Relaxed structures: P21/c Mg3P2O8(011) on P4mm BaTiO3(210)

2 cells of Mg3P2O8(011) on 3 of BaTiO3(210), with [100] along [1-21]; the film is strained by +0.3% and −4.4% in the plane and +1.9% along its normal. The learned potential PET-MAD placed the film on the substrate, for up to three pairs of terminations. DFT then relaxed up to 6 Å on each side of the interface, with the rest of the substrate held and the rest of the film rigid, and the same atoms of each slab alone.

The strained slab of P21/c Mg3P2O8(011) alone (48 Mg, 128 O and 32 P atoms), relaxed in r2SCAN+rVV10:
208
Lattice="4.0379 8.891 0 -8.0758 8.891 0 0 0 38.4" pbc="T T F"
O -0.165 6.051 7.344
O 1.854 10.497 7.344
O -2.156 7.384 8.226
O -0.137 11.829 8.226
Mg -0.227 4.344 8.271
Mg 1.792 8.789 8.271
P -0.758 6.845 8.512
P 1.261 11.291 8.512
O -1.88 3.591 8.905
O 0.139 8.036 8.905
O 1.177 3.331 9.1
O 3.196 7.777 9.1
Mg -3.564 7.519 9.424
Mg -1.545 11.965 9.424
O -0.75 5.841 9.708
O 1.269 10.286 9.708
O -3.662 5.69 10.225
O -5.525 7.243 10.198
O -4.013 9.238 10.231
O -1.643 10.135 10.225
O -3.506 11.688 10.198
O -1.994 13.684 10.231
P 1.238 3.386 10.611
P 3.257 7.831 10.611
Mg -1.933 4.58 10.73
P -5.091 5.881 10.75
Mg 0.086 9.025 10.73
P -3.072 10.326 10.75
Mg -5.932 9.061 10.94
Mg -3.913 13.506 10.94
O -7.951 8.995 11.062
O -5.932 13.441 11.062
O -0.174 3.527 11.261
O 1.845 7.972 11.261
O -6.289 10.982 11.251
O -4.27 15.427 11.251
O -1.225 7.884 11.879
O 0.794 12.33 11.879
Mg -0.142 1.728 12.124
Mg 1.877 6.174 12.124
O -5.094 5.842 12.289
O -3.075 10.287 12.289
O -2.072 5.639 12.601
O -0.053 10.085 12.601
O -5.656 8.742 12.898
O -3.637 13.187 12.898
P -1.172 6.806 12.971
P 0.847 11.251 12.971
O 0.243 6.247 13.175
O 2.262 10.693 13.175
Mg -3.67 4.88 13.347
Mg -1.651 9.325 13.347
Mg -5.663 6.966 13.774
Mg -3.644 11.412 13.774
O -7.515 10.113 13.957
O -5.496 14.558 13.957
P -6.132 9.487 14.17
P -4.113 13.933 14.17
O -1.61 7.543 14.266
O 0.409 11.989 14.266
O -5.193 10.61 14.57
O -3.174 15.055 14.57
O -4.255 6.052 14.811
O -2.236 10.498 14.811
Mg -1.1 1.22 14.956
Mg 0.919 5.666 14.956
O -6.141 8.411 15.255
O -4.122 12.856 15.255
O 1.025 3.854 15.823
O 3.043 8.3 15.823
O -0.92 5.316 15.893
O 1.099 9.761 15.893
O -1.295 2.849 15.996
O 0.724 7.294 15.996
P -4.186 6.056 16.343
P -2.167 10.502 16.343
P -0.387 3.985 16.432
Mg -1.277 7.242 16.388
P 1.632 8.43 16.432
Mg -5.316 11.689 16.388
Mg 0.742 11.688 16.388
Mg -3.297 16.135 16.388
O -3.279 7.193 16.78
O -1.26 11.639 16.78
O -3.653 4.724 16.88
O -1.634 9.17 16.88
O -5.598 6.186 16.951
O -3.579 10.631 16.951
O -6.511 10.523 17.521
O -4.492 14.969 17.521
Mg -3.473 8.821 17.818
Mg -1.454 13.266 17.818
O -0.315 3.991 17.963
O 1.704 8.436 17.963
O -7.458 8.326 18.205
O -5.439 12.771 18.205
O -0.94 6.942 18.511
O 1.079 11.388 18.511
P -6.517 9.445 18.605
P -4.498 13.891 18.605
O -5.134 8.816 18.814
O -3.115 13.262 18.814
Mg 1.09 3.074 19.001
Mg 3.109 7.519 19.001
Mg -0.903 5.166 19.402
Mg 1.116 9.611 19.402
O -2.756 8.312 19.585
O -0.737 12.758 19.585
P -1.372 7.687 19.799
P 0.647 12.132 19.799
O -6.945 10.188 19.895
O -4.926 14.634 19.895
O -2.452 4.364 20.198
O -0.433 8.809 20.198
O 0.505 4.252 20.44
O 2.524 8.697 20.44
Mg -4.417 8.311 20.584
Mg -2.398 12.756 20.584
O -1.381 6.611 20.884
O 0.638 11.056 20.884
O -4.311 6.499 21.451
O -6.255 7.961 21.522
O -2.292 10.945 21.451
O -4.236 12.406 21.522
O -4.612 9.939 21.624
O -2.593 14.385 21.624
P 0.574 4.256 21.971
Mg -2.575 5.444 22.017
P 2.593 8.702 21.971
Mg -6.612 9.887 22.016
Mg -0.556 9.889 22.017
Mg -4.593 14.333 22.016
P -5.722 6.63 22.06
P -3.703 11.075 22.06
O -0.538 0.947 22.409
O 1.48 5.393 22.409
O 1.106 2.924 22.508
O 3.125 7.369 22.508
O -0.839 4.385 22.579
O 1.18 8.831 22.579
O -3.77 4.277 23.15
O -1.751 8.723 23.15
Mg -0.733 2.575 23.446
Mg 1.286 7.02 23.446
O -5.651 6.636 23.592
O -3.632 11.081 23.592
O -2.698 6.525 23.833
O -0.679 10.971 23.833
O -6.276 9.588 24.139
O -4.257 14.033 24.139
P -1.757 7.645 24.234
P 0.262 12.09 24.234
O -0.374 7.016 24.443
O 1.645 11.462 24.443
Mg -4.245 5.719 24.63
Mg -2.227 10.165 24.63
Mg -6.236 7.808 25.058
Mg -4.217 12.253 25.058
O -0.053 2.001 25.222
O 1.966 6.447 25.222
P -6.716 10.33 25.43
P -4.697 14.775 25.43
O -2.228 8.392 25.504
O -0.209 12.837 25.504
O -5.816 11.495 25.801
O -3.797 15.94 25.801
O -4.81 6.849 26.111
O -2.792 11.295 26.111
Mg -1.687 2.067 26.278
Mg 0.333 6.512 26.278
O -6.671 9.253 26.522
O -4.652 13.698 26.522
O 0.367 4.725 27.153
O -1.599 6.155 27.157
O 2.386 9.171 27.153
O 0.42 10.6 27.157
O -1.949 3.694 27.334
O 0.07 8.14 27.334
Mg -1.948 8.077 27.462
Mg 0.071 12.522 27.462
P -4.812 6.81 27.651
P -2.793 11.256 27.651
Mg -5.949 12.557 27.672
Mg -3.93 17.002 27.672
P -1.048 4.859 27.796
P 0.971 9.304 27.796
O -4.377 5.448 28.204
O -6.241 6.994 28.175
O -3.872 7.901 28.165
O -2.358 9.894 28.204
O -4.222 11.44 28.175
O -1.853 12.346 28.165
O 0.951 2.403 28.695
O 2.97 6.849 28.695
Mg -4.317 9.614 28.979
Mg -2.298 14.059 28.979
O -0.994 4.903 29.309
O 1.025 9.348 29.309
O 0.058 0.208 29.501
O 2.077 4.654 29.501
P -7.119 10.29 29.892
P -5.1 14.736 29.892
Mg 0.421 3.898 30.117
Mg 2.44 8.343 30.117
O -5.72 9.751 30.178
O -3.701 14.197 30.178
O 0.362 2.198 31.055
O 2.381 6.644 31.055

The interface (33 Ba, 48 Mg, 227 O, 32 P and 33 Ti atoms), relaxed in r2SCAN+rVV10:
373
Lattice="4.0379 8.891 0 -8.0758 8.891 0 0 0 57.6" pbc="T T F"
O -6.112 10.038 7.169
O -2.075 10.038 7.169
O 1.963 10.038 7.169
Ba -4.065 5.435 7.301
Ba -0.027 5.435 7.301
Ba -4.065 14.326 7.301
O -0.069 2.899 7.957
O -6.101 7.042 8.023
O -2.063 7.042 8.023
O 1.975 7.042 8.023
O -4.107 11.79 7.957
O -0.069 11.79 7.957
Ti -1.983 2.573 8.146
Ti -6.021 11.464 8.146
Ti -1.983 11.464 8.146
Ba -8.064 8.911 8.601
Ba -4.026 8.911 8.601
Ba 0.012 8.911 8.601
O -2.083 4.552 8.756
O 1.955 4.552 8.756
O -2.083 13.443 8.756
Ti -1.991 6.312 9.732
Ti 2.047 6.312 9.732
Ti -1.991 15.203 9.732
O -4.114 6.265 9.764
O -0.076 6.265 9.764
O -6.102 10.701 9.808
O -2.064 10.701 9.808
O 1.974 10.701 9.808
O -4.114 15.156 9.764
Ba 0.009 3.605 10.703
O -6.122 8.04 10.65
O -2.084 8.04 10.65
O 1.954 8.04 10.65
Ba -4.029 12.496 10.703
Ba 0.009 12.496 10.703
O -0.099 0.886 11.53
O -4.137 9.777 11.53
O -0.099 9.777 11.53
O -2.067 5.321 11.57
O 1.971 5.321 11.57
Ti -5.961 9.75 11.569
Ti -1.923 9.75 11.569
Ti 2.115 9.75 11.569
O -2.067 14.212 11.57
O -2.064 2.667 12.439
Ba -4.025 7.113 12.439
Ba 0.013 7.113 12.439
O -6.101 11.558 12.439
O -2.064 11.558 12.439
Ba -4.025 16.004 12.439
Ti -1.951 4.446 13.329
O -0.085 4.445 13.329
O -6.101 8.891 13.329
O -2.063 8.891 13.329
O 1.974 8.891 13.329
Ti -5.989 13.336 13.329
O -4.123 13.336 13.329
Ti -1.951 13.336 13.329
O -0.085 13.336 13.329
Ba 0.013 1.778 14.218
O -2.063 6.224 14.218
O 1.974 6.224 14.218
Ba -4.025 10.669 14.218
Ba 0.013 10.669 14.218
O -2.064 15.115 14.218
O -2.063 3.556 15.107
Ti -5.989 8.002 15.107
O -4.123 8.002 15.107
Ti -1.951 8.002 15.107
O -0.085 8.002 15.107
Ti 2.087 8.002 15.107
O -6.101 12.447 15.107
O -2.064 12.447 15.107
O -4.123 16.893 15.107
Ba -4.025 5.335 15.996
Ba 0.013 5.335 15.996
O -6.101 9.78 15.996
O -2.063 9.78 15.996
O 1.974 9.78 15.996
Ba -4.025 14.226 15.996
Ti -1.951 2.667 16.885
O -0.085 2.667 16.885
O -6.101 7.113 16.885
O -2.063 7.113 16.885
O 1.974 7.113 16.885
Ti -5.989 11.558 16.885
O -4.123 11.558 16.885
Ti -1.951 11.558 16.885
O -0.085 11.558 16.885
O -2.063 4.446 17.774
O 1.974 4.445 17.774
Ba -8.063 8.891 17.774
Ba -4.025 8.891 17.774
Ba 0.013 8.891 17.774
O -2.064 13.336 17.774
O -4.123 6.224 18.663
Ti -1.951 6.224 18.663
O -0.085 6.224 18.663
Ti 2.087 6.224 18.663
O -6.101 10.669 18.663
O -2.063 10.669 18.663
O 1.974 10.669 18.663
O -4.123 15.115 18.663
Ti -1.951 15.115 18.663
Ba 0.013 3.556 19.552
O -6.101 8.002 19.552
O -2.063 8.002 19.552
O 1.974 8.002 19.552
Ba -4.025 12.447 19.552
Ba 0.013 12.447 19.552
O -0.085 0.889 20.441
O -2.064 5.335 20.441
O 1.974 5.335 20.441
Ti -5.989 9.78 20.441
O -4.123 9.78 20.441
Ti -1.951 9.78 20.441
O -0.085 9.78 20.441
Ti 2.087 9.78 20.441
O -2.064 14.225 20.441
Ba -4.011 7.141 21.308
O -2.076 11.604 21.317
O -2.067 2.716 21.369
Ba 0.01 7.173 21.429
O -6.129 11.604 21.449
Ba -4.053 16.087 21.446
Ti 2.051 4.56 22.126
O -6.138 8.928 22.128
O -2.029 8.929 22.124
O 1.959 8.953 22.123
Ti -1.927 13.379 22.144
Ti -1.921 4.474 22.164
O -0.086 13.319 22.226
O -0.085 4.4 22.306
O -4.186 13.326 22.319
Ba 0.04 10.52 23.007
Ba -4.016 10.619 22.961
O -2.089 6.128 23.148
O -2.059 15.075 23.124
Ba -0.029 1.653 23.204
O 1.887 6.069 23.272
O -4.057 8.043 23.755
O -1.981 12.423 23.974
O -0.122 7.829 24.102
Ti -5.841 7.931 24.106
O -4.281 16.785 24.126
Ti -2.018 7.867 24.175
O -2.054 3.467 24.25
Ti 1.978 7.808 24.476
O -6.021 9.785 24.74
O -2.017 9.779 24.741
Ba -4.083 5.245 24.857
O 1.871 9.669 24.99
O -6.31 12.442 24.999
Ba -4.008 14.292 25.063
Ba -0.172 5.291 25.289
Ti -1.973 11.375 25.427
O -2.467 7.118 25.709
O -5.627 7.173 25.673
Ti 1.685 11.299 25.728
O -3.804 11.708 25.755
Ti -5.558 11.104 25.851
O -0.179 11.652 25.952
O 1.857 6.925 26.053
O -1.024 2.849 26.823
Mg -4.187 7.593 27.107
O -4.276 9.555 27.117
O -2.03 13.707 27.081
O -4.027 15.154 27.624
O -6.174 10.93 27.731
P -2.649 14.734 28.117
Mg 2.25 6.765 28.173
P -4.807 10.32 28.33
Mg 0.02 2.25 28.411
O -5.807 7.05 28.386
Mg -2.17 12.217 28.418
O -3.024 6.794 28.475
O -3.963 11.566 28.608
O -0.661 11.06 28.661
O 0.365 6.354 29.37
O -5.755 13.813 29.414
O -2.737 13.856 29.398
O 1.987 8.3 29.504
O -7.803 9.286 29.475
O -4.931 9.48 29.541
O -1.653 1.888 29.611
O 0.002 3.886 29.556
P 0.903 5.053 29.989
P -2.889 6.92 29.972
P 2.902 9.407 30.072
Mg -6.063 8.058 30.186
P -0.64 11.224 30.179
Mg -4.219 12.739 30.234
Mg -1.867 3.734 30.347
O -1.965 8.112 30.336
Mg 0.093 8.095 30.317
O 0.164 12.477 30.549
O -2.3 5.646 30.633
O -2.12 11.439 30.639
O -4.258 7.064 30.713
O -0.154 9.985 30.92
O -5.39 11.47 31.301
O -3.324 15.861 31.285
O 0.936 5.064 31.545
Mg -4.245 5.257 31.522
Mg -2.273 9.647 31.512
O 2.904 9.337 31.621
O -6.226 9.183 31.998
O -4.218 13.634 32.023
O -1.674 3.38 32.302
O 0.291 7.794 32.296
P -5.322 10.348 32.353
P -3.282 14.783 32.371
O -3.901 9.796 32.55
O -1.878 14.196 32.557
Mg -5.844 12.861 32.726
Mg -3.785 17.299 32.724
Mg 0.289 6.041 33.161
Mg 2.308 10.487 33.161
O -3.582 4.742 33.345
O -1.563 9.188 33.345
P -2.199 4.117 33.558
P -0.18 8.562 33.558
O -5.753 11.063 33.654
O -3.734 15.509 33.654
O -1.26 5.239 33.957
O 0.759 9.684 33.957
O -0.322 0.681 34.199
O 1.697 5.127 34.199
Mg -3.224 9.186 34.344
Mg -1.205 13.631 34.344
O -2.208 3.04 34.643
O -0.189 7.486 34.643
O -3.118 7.374 35.21
O -1.099 11.82 35.21
O -5.063 8.836 35.281
O -3.044 13.282 35.281
O -5.438 6.369 35.383
O -3.419 10.814 35.383
P -0.253 0.686 35.73
P 1.766 5.131 35.73
Mg -1.383 6.319 35.776
P -4.53 7.505 35.819
Mg -5.42 10.763 35.775
Mg 0.636 10.764 35.776
P -2.511 11.951 35.819
Mg -3.401 15.208 35.775
O 0.654 1.822 36.168
O 2.673 6.268 36.168
O 0.354 5.26 36.338
O 2.373 9.706 36.338
O -5.777 12.69 36.267
O -3.758 17.136 36.267
O -2.578 5.152 36.909
O -0.559 9.598 36.909
Mg 0.46 3.45 37.206
Mg 2.479 7.895 37.206
O -4.458 7.511 37.351
O -2.439 11.956 37.351
O -1.506 7.4 37.592
O 0.513 11.846 37.592
O -5.083 10.463 37.898
O -3.064 14.908 37.898
P -2.584 4.075 37.993
P -0.565 8.52 37.993
O -1.201 3.446 38.202
O 0.818 7.891 38.202
Mg -3.053 6.594 38.389
Mg -1.034 11.04 38.389
Mg -5.046 8.686 38.79
Mg -3.027 13.132 38.79
O 1.177 2.942 38.973
O 3.196 7.387 38.973
P -5.515 11.207 39.186
P -3.496 15.652 39.186
O -3.012 4.817 39.282
O -0.993 9.263 39.282
O -6.595 7.884 39.586
O -4.576 12.33 39.586
O -3.638 7.772 39.827
O -1.619 12.218 39.827
Mg -0.483 2.94 39.972
Mg 1.536 7.385 39.972
O -5.524 10.131 40.271
O -3.505 14.576 40.271
O -0.378 1.128 40.839
O 1.641 5.574 40.839
O -2.322 2.59 40.909
O -0.303 7.036 40.909
O -0.678 4.568 41.012
O 1.34 9.014 41.012
Mg -2.679 4.517 41.404
P 0.23 5.705 41.448
P -3.569 7.776 41.359
Mg -6.718 8.964 41.404
Mg -0.66 8.962 41.404
P 2.249 10.15 41.448
P -1.55 12.222 41.359
Mg -4.699 13.409 41.404
O -2.662 8.913 41.796
O -0.643 13.358 41.796
O -3.037 6.444 41.896
O -1.018 10.89 41.896
O -4.981 7.906 41.967
O -2.963 12.351 41.967
O -5.894 12.243 42.537
O -3.875 16.688 42.537
Mg -4.875 6.095 42.834
Mg -2.857 10.54 42.834
O 0.301 5.71 42.979
O 2.321 10.156 42.979
O -6.841 10.045 43.221
O -4.822 14.491 43.221
O -2.342 4.217 43.526
O -0.324 8.662 43.526
P -5.9 11.165 43.621
P -3.881 15.611 43.621
O -4.517 10.536 43.83
O -2.498 14.982 43.83
Mg -0.312 0.348 44.017
Mg 1.707 4.794 44.017
Mg -0.284 6.883 44.445
Mg 1.735 11.328 44.445
O -4.196 5.521 44.61
O -2.177 9.967 44.61
P -2.783 4.959 44.817
P -0.764 9.404 44.817
O -6.37 11.912 44.892
O -4.352 16.357 44.892
O -1.883 6.124 45.189
O 0.136 10.57 45.189
O -0.877 1.478 45.499
O 1.142 5.924 45.499
Mg -3.81 10.032 45.665
Mg -1.791 14.478 45.665
O -2.738 3.882 45.909
O -0.719 8.327 45.909
O -3.776 8.245 46.541
O -5.741 9.675 46.544
O -1.757 12.691 46.541
O -3.722 14.12 46.544
O -6.091 7.215 46.721
O -4.072 11.66 46.721
Mg -6.09 11.597 46.85
Mg -4.071 16.043 46.85
P -0.879 1.439 47.039
P 1.14 5.885 47.039
Mg -2.016 7.186 47.06
Mg 0.003 11.631 47.06
P -5.191 8.379 47.184
P -3.172 12.824 47.184
O 0.061 2.53 47.552
O 1.575 4.523 47.592
O -0.289 6.069 47.563
O 2.08 6.976 47.552
O 3.594 8.968 47.592
O 1.73 10.514 47.563
O -3.192 5.923 48.082
O -1.173 10.369 48.082
Mg -0.384 4.243 48.366
Mg 1.635 8.689 48.366
O -5.137 8.423 48.697
O -3.118 12.869 48.697
O -2.066 8.174 48.889
O -0.047 12.62 48.889
P -3.186 4.92 49.28
P -1.167 9.365 49.28
Mg -3.722 7.418 49.505
Mg -1.703 11.863 49.505
O -1.787 4.381 49.565
O 0.232 8.826 49.565
O -3.781 5.718 50.443
O -1.762 10.164 50.443
